Relaxed structures: amorphous La50Al31Si19 oxide

A learned potential made each cell by melting and quenching, and set its density. DFT then relaxed only the atoms.

A cell of the glass (Al9La15O48Si6), relaxed in r2SCAN:
78
Lattice="10.4737 0 0 0 10.4737 0 0 0 10.4737" pbc="T T T"
O 1.98 6.951 0.087
O 7.088 6.464 0.278
Al 0.265 6.511 0.39
La 4.833 5.696 0.607
O 1.237 0.461 0.745
O 10.137 4.89 0.84
O 5.314 3.313 1.251
La 8.016 8.306 1.25
La 2.804 2.712 1.484
O 8.035 3.345 1.505
La 2.666 8.992 1.544
O 4.104 0.524 1.612
O 10.357 7.732 1.613
O 4.821 7.737 1.964
Si 0.325 0.576 2.097
O 9.246 0.068 2.227
Si 6.577 3.083 2.248
O 3.139 4.953 2.436
O 6.446 1.452 2.595
O 0.629 2.053 2.766
O 1.13 9.975 3.103
La 9.481 4.349 3.202
O 6.768 9.026 3.205
Al 4.845 0.77 3.314
Si 5.278 8.354 3.392
O 6.485 4.009 3.567
O 8.659 6.483 3.626
O 2.53 7.327 3.698
O 3.679 2.055 3.799
Si 2.582 5.684 3.759
O 4.216 9.569 3.78
La 0.132 7.85 3.958
O 1 5.329 4.111
La 7.986 0.326 4.344
O 5.322 7.366 4.677
O 8.641 2.583 4.753
La 1.837 0.931 4.971
O 5.793 0.857 5.045
O 3.319 5.155 5.131
La 4.965 3.409 5.378
La 7.429 6.771 5.521
O 8.883 8.628 5.583
O 1.266 9.137 5.815
O 9.458 4.755 5.991
Si 8.499 3.456 6.116
La 3.394 8.289 6.094
O 7.002 4.066 6.52
O 3.466 0.341 6.583
O 1.08 2.253 6.611
La 1.415 4.556 6.632
Al 5.234 0.425 6.716
O 5.546 9.223 7.2
O 8.598 2.409 7.343
O 3.465 3.557 7.412
O 1.915 6.76 7.535
La 10.286 8.483 7.623
O 5.887 1.717 7.689
O 7.243 7.119 8.015
Al 6.987 3.143 8.293
O 9.937 0.068 8.394
La 1.776 0.923 8.596
Al 5.964 8.249 8.629
Al 9.19 1.572 8.775
O 2.127 9.116 8.802
Si 3.995 3.474 8.933
O 5.547 3.941 9.047
Al 2.648 7.435 9.012
O 8.195 4.443 9.118
O 4.432 7.376 9.062
Al 8.023 6.166 9.29
O 9.618 6.97 9.515
O 3.693 1.967 9.598
O 7.715 1.995 9.649
O 10.298 2.562 9.701
O 3.158 4.387 9.986
O 6.575 9.262 9.959
La 5.771 0.955 10.35
Al 9.088 3.641 10.472

A cell of the glass (Al10La16O51Si6), relaxed in r2SCAN:
83
Lattice="10.6837 0 0 0 10.6837 0 0 0 10.6837" pbc="T T T"
O 7.135 9.123 0.263
O 6.698 6.399 0.57
O 9.111 4.612 0.921
O 6.997 1.75 0.972
La 0.817 2.449 0.975
O 3.46 3.149 0.951
La 4.179 0.91 1.138
La 3.291 7.148 1.087
O 4.568 9.211 1.139
Al 7.373 7.813 1.425
O 9.653 0.97 1.45
La 6.653 4.282 1.617
O 9.121 7.857 1.689
Si 8.181 1.357 2.05
O 1.138 4.248 2.27
O 4.581 5.444 2.637
O 2.257 1.421 2.715
Al 5.112 9.222 2.821
O 8.259 2.729 2.931
La 10.098 5.789 2.896
O 1.399 7.556 2.927
O 6.452 8.11 2.904
O 7.89 0.128 3.08
La 9.902 9.557 3.08
O 5.08 0.198 3.269
La 3.204 3.661 3.366
O 7.591 5.216 3.584
O 3.854 8.241 3.623
Si 2.288 8.201 4.138
Al 2.015 0.818 4.361
O 1.696 9.718 4.396
Al 7.988 3.566 4.465
La 5.772 6.436 4.497
O 9.33 7.552 4.54
O 6.102 3.275 4.585
O 0.497 1.625 4.887
O 9.628 4.329 4.896
O 1.597 4.44 4.92
La 6.524 0.821 5.047
Al 0.333 3.313 5.339
O 3.229 1.521 5.397
O 2.309 7.231 5.465
O 9.139 9.951 5.462
O 8.273 2.307 5.806
O 4.133 4.843 5.759
O 7.076 8.355 5.834
Si 8.758 8.407 5.778
Al 2.5 5.514 5.913
Al 5.574 3.84 6.188
O 6.765 5.099 6.695
O 5.33 10.136 6.675
O 4.884 7.466 6.921
La 9.883 0.92 7.009
Si 5.944 8.693 7.027
O 0.262 3.27 7.137
La 9.046 5.298 7.083
O 5.539 2.45 7.229
O 9.265 7.794 7.18
O 1.777 5.527 7.514
La 3.66 1.097 7.589
La 2.747 7.641 8.201
O 2.247 9.961 8.167
O 8.19 0.259 8.272
Al 1.331 4.035 8.344
O 6.638 8.571 8.495
O 2.731 3.119 8.872
O 8.465 3.86 9.062
La 5.906 6.082 9.084
La 6.933 1.914 9.161
O 10.64 10.433 9.234
O 9.208 6.257 9.369
La 8.939 8.82 9.416
Si 1.479 10.046 9.643
O 5.137 0.269 9.655
O 4.486 7.933 9.693
O 0.292 4.248 9.765
O 5.514 3.886 9.941
O 3.448 5.657 9.95
Si 9.422 4.784 10.037
Al 3.749 3.936 10.102
Al 5.574 9.277 10.104
O 1.612 8.51 10.22
O 2.112 0.518 10.583

A cell of the glass (Al10La16O51Si6), relaxed in r2SCAN:
83
Lattice="10.6837 0 0 0 10.6837 0 0 0 10.6837" pbc="T T T"
Si 0.326 4.9 0.528
O 3.504 2.099 0.625
O 3.325 10.256 0.706
Si 2.382 0.933 0.77
O 6.754 1.62 0.925
La 9.332 2.043 0.96
O 1.389 8.214 1.097
Al 3.058 8.535 1.098
O 1.34 3.896 1.298
Al 8.697 6.37 1.273
O 10.387 5.946 1.632
O 8.717 8.056 1.878
O 1.455 1.028 2.091
O 4.065 4.917 2.124
O 7.712 5.214 2.111
La 5.439 10.301 2.125
La 5.715 3.377 2.282
O 3.934 8.476 2.601
O 8.319 10.516 2.748
La 0.627 7.781 3.145
O 8.372 2.781 3.218
Si 8.23 8.932 3.165
La 2.287 4.031 3.524
La 4.775 6.619 3.608
O 6.688 8.554 3.565
Al 8.138 4.511 3.68
Al 1.921 0.704 3.774
O 6.243 1.121 3.778
O 3.697 0.466 3.914
Al 8.003 1.173 3.921
O 2.246 6.412 4.208
O 4.381 3.055 4.301
O 6.49 4.79 4.306
O 1.258 9.834 4.301
O 9.174 8.517 4.437
O 9.383 5.237 4.649
O 1.435 2.154 4.663
Al 4.953 1.469 4.995
O 8.809 0.751 5.378
Al 5.45 4.119 5.632
O 3.946 5.213 5.658
La 3.341 9.376 5.732
O 5.037 7.578 5.914
O 6.075 2.542 6.105
Al 2.29 6.139 6.097
La 7.393 7.742 6.081
O 0.837 5.04 6.203
Si 9.859 5.155 6.217
La 10.486 9.783 6.34
O 4.79 0.34 6.382
O 1.607 7.793 6.504
O 1.899 0.182 6.99
La 0.928 2.539 6.971
O 9.362 3.812 7
O 6.16 5.152 7.021
O 9.179 6.397 7.039
Al 4.805 6.294 7.198
La 7.63 1.25 7.304
O 7.969 9.398 7.462
O 3.156 6.101 7.829
O 10.102 1.004 7.931
O 2.707 2.921 8.407
La 3.675 0.779 8.511
O 5.715 7.16 8.603
O 3.835 9.031 8.561
La 7.893 4.892 8.785
O 10.629 9.147 8.789
La 1.692 7.624 8.975
O 5.88 1.148 9.115
Al 10.675 0.127 9.342
O 7.934 2.588 9.458
Si 4.876 8.212 9.536
La 8.213 8.883 9.771
O 1.189 5.58 10.023
O 1.409 0.833 10.129
Si 6.479 2.243 10.116
La 3.262 4.27 10.173
O 5.72 3.678 10.301
O 8.379 6.624 10.262
O 9.36 0.134 10.508
O 5.896 9.064 10.489
O 9.748 4.079 10.605
O 3.795 7.462 10.555

A cell of the glass (Al10La16O51Si6), relaxed in r2SCAN:
83
Lattice="10.6837 0 0 0 10.6837 0 0 0 10.6837" pbc="T T T"
O 9.795 3.135 0.049
Si 1.054 7.292 0.033
O 0.506 8.831 0.016
O 8.479 7.015 0.094
O 6.08 8.582 0.336
La 3.797 9.25 0.297
O 2.566 7.145 0.528
O 5.486 0.386 0.636
Al 8.128 2.576 0.565
O 4.583 2.919 0.708
Al 9.946 9.763 0.95
Al 7.065 10.168 0.934
O 2.902 0.606 1.018
La 3.983 5.063 1.08
O 0.077 6.41 1.099
O 7.909 1.086 1.495
Si 9.242 7.081 1.527
Al 4.369 1.44 1.571
O 0.067 0.402 1.658
O 7.834 3.759 1.834
O 1.493 2.889 1.947
O 9.645 8.503 2.13
La 10.415 4.045 2.392
O 5.736 5.927 2.536
O 7.127 9.558 2.623
O 8.634 6.15 2.708
O 3.675 8.744 2.738
Al 7.191 5.03 2.795
O 2.649 5.424 2.95
La 1.649 1.017 3.293
O 4.124 1.544 3.298
La 1.834 7.559 3.404
La 5.713 8.209 3.624
La 8.274 0.634 3.833
O 10.114 2.208 4.029
O 7.338 4.588 4.535
O 0.319 4.708 4.7
O 10.392 7.812 4.808
O 1.227 9.93 4.814
O 6.072 0.144 4.88
Al 4.861 1.473 4.854
La 2.9 4.542 5.041
O 5.203 3.187 5.247
Al 0.11 3.086 5.42
O 2.778 6.877 5.363
O 1.728 2.367 5.47
La 9.092 6.041 5.538
Si 0.006 9.184 5.598
O 7.638 2.224 5.671
Si 6.748 3.563 5.678
O 7.07 7.375 5.709
O 9.415 10.146 5.913
O 4.138 0.82 6.347
O 5.12 8.788 6.617
Al 5.563 10.464 6.558
O 10.017 3.344 6.989
Si 6.182 7.618 7.029
O 0.712 8.821 7.053
La 1.901 0.423 7.206
O 6.8 4.244 7.171
O 5.122 6.41 7.382
O 2.182 4.766 7.451
La 2.756 7.481 7.533
O 9.375 6.418 7.716
La 8.631 1.497 7.828
O 6.527 0.372 7.861
Al 5.754 5.082 8.347
O 7.066 7.913 8.386
O 10.647 0.604 8.633
O 2.658 2.212 8.603
Si 2.779 3.845 8.645
La 9.595 8.588 8.632
O 4.402 4.036 8.711
O 3.102 9.537 8.689
La 10.393 4.756 8.855
O 0.841 6.854 9.191
La 5.219 1.734 9.279
O 7.348 2.465 9.66
O 6.016 5.804 9.919
O 1.968 4.245 9.995
Al 6.846 7.327 10.1
O 8.553 9.822 10.544
La 1.103 1.743 10.582

A cell of the glass (Al9La15O48Si6), relaxed in r2SCAN:
78
Lattice="10.4737 0 0 0 10.4737 0 0 0 10.4737" pbc="T T T"
O 5.901 2.121 0.048
O 2.155 6.298 0.004
La 8.149 1.732 0.067
Si 5.028 9.031 0.219
O 0.212 2.192 0.64
Si 8.781 4.68 0.843
O 6.526 9.446 0.772
O 10.214 5.354 1.106
O 7.539 5.787 1.155
O 3.918 9.028 1.389
O 8.325 3.441 1.749
O 2.221 1.018 1.783
La 4.507 2.607 1.768
O 2.16 3.623 1.776
Si 1.176 2.283 1.935
O 1.311 8.585 2.051
O 8.743 8.796 2.056
O 7.702 0.942 2.307
La 1.641 6.084 2.295
Al 7.286 9.752 2.369
Al 6.884 5.425 2.819
O 5.642 4.194 2.94
Al 10.257 8.694 2.916
O 0.426 2.437 3.366
La 2.907 9.765 3.484
O 6.032 6.706 3.69
O 10.391 7.106 3.693
O 6.268 9.334 3.712
O 3.978 1.311 3.797
La 8.454 2.479 3.85
O 8.187 5.068 3.95
O 0.068 10.123 3.927
O 2.793 5.259 4.538
Si 5.726 8.059 4.523
Al 9.424 6.05 4.682
O 4.125 8.163 4.844
O 6.324 2.169 5.233
La 1.579 3.183 5.313
Al 4.692 1.526 5.361
La 4.962 4.816 5.35
O 0.178 5.037 5.456
Si 0.264 10.045 5.544
O 1.431 8.916 5.687
O 6.363 7.94 6.045
O 3.789 2.898 6.093
O 0.926 0.93 6.203
O 8.717 2.919 6.198
La 1.851 6.711 6.165
O 8.951 6.853 6.151
O 9.262 9.924 6.186
O 4.538 0.29 6.583
Al 7.139 2.483 6.759
Al 7.74 7.628 7.096
O 4.127 6.158 7.183
O 6.227 3.805 7.494
La 9.204 4.749 7.525
La 4.416 8.688 7.497
O 0.703 3.183 7.694
Al 8.568 10.469 7.695
O 7.283 1.193 7.93
Al 0.746 1.438 7.918
O 7.867 8.967 8.244
O 0.779 5.961 8.303
O 7.511 6.4 8.371
O 2.272 8.158 8.538
La 4.554 1.807 8.575
O 9.872 0.617 8.713
O 2.167 1.254 8.937
La 5.349 5.388 9.061
Si 1.301 7.112 9.344
O 4.399 10.062 9.572
O 3.8 3.744 9.762
La 1.515 3.932 9.799
O 8.731 4.096 9.796
O 5.331 7.674 9.835
O 0.105 8.037 9.947
La 8.218 7.805 10.294
La 1.837 9.934 10.426

A cell of the glass (Al10La16O51Si6), relaxed in r2SCAN:
83
Lattice="10.6837 0 0 0 10.6837 0 0 0 10.6837" pbc="T T T"
La 1.223 2.841 0.09
O 7.296 0.967 0.154
Si 3.65 6.412 0.166
O 9.739 10.566 0.214
O 7.615 4.431 0.452
O 8.187 7.237 0.537
La 6.136 9.333 0.492
O 4.999 7.2 0.553
O 1.356 9.196 0.598
La 0.325 6.91 1.101
Si 2.707 9.987 1.095
La 5.944 2.673 1.261
O 2.662 6.543 1.435
O 2.081 0.799 1.5
Al 7.813 5.818 1.526
O 1.349 4.062 2.09
O 5.529 0.571 2.184
O 3.316 9.35 2.441
O 3.922 3.146 2.492
O 9.332 5.806 2.483
La 10.526 10.593 2.682
O 6.574 5.682 2.81
O 6.493 8.735 2.871
Si 2.632 3.905 3.112
La 4.465 7.164 3.131
O 10.566 8.376 3.059
Al 6.5 10.411 3.388
O 8.178 0.212 3.56
La 3.483 0.841 3.7
O 7.288 3.011 3.658
O 10.082 2.067 3.897
O 2.858 5.293 3.942
La 10.422 4.463 4.115
Al 6.784 4.607 4.235
Al 8.381 1.801 4.309
O 2.13 2.87 4.312
La 8.589 7.562 4.337
O 1.375 10.64 4.547
O 5.705 0.338 4.819
O 3.823 8.327 5.045
O 8.089 5.277 5.241
O 5.396 4.794 5.3
O 10.569 6.472 5.331
La 1.29 8.335 5.351
O 9.645 9.165 5.892
La 0.499 1.511 6.038
O 6.663 8.015 5.98
O 8.717 1.719 6.058
La 3.246 4.206 6.181
O 3.631 1.608 6.338
Al 4.984 8.517 6.334
Al 5.264 0.946 6.374
O 0.502 3.757 6.368
O 2.127 6.319 7.114
La 7.857 9.835 7.108
La 6.591 5.71 7.219
O 5.124 10.054 7.221
O 6.405 1.768 7.331
Al 8.019 2.259 7.59
La 10.51 5.586 7.631
O 4.572 7.294 7.584
O 2.411 8.87 7.675
Si 2.988 7.388 7.998
O 4.781 4.365 8.091
O 8.386 3.798 8.337
O 8.471 6.628 8.257
La 3.323 0.414 8.592
O 8.801 0.988 8.599
O 2.471 3.334 8.829
O 1.098 0.426 9.08
Si 3.994 3.718 9.328
O 7.516 9.08 9.265
O 2.814 6.98 9.568
Al 8.597 7.746 9.592
O 10.32 8.185 9.569
Al 0.34 9.761 9.927
O 4.545 2.347 9.986
Al 8.905 4.026 10.033
O 10.458 4.879 10.088
Si 8.772 1.017 10.236
O 9.516 2.44 10.632
O 3.933 4.805 10.574
O 3.825 10.032 10.599
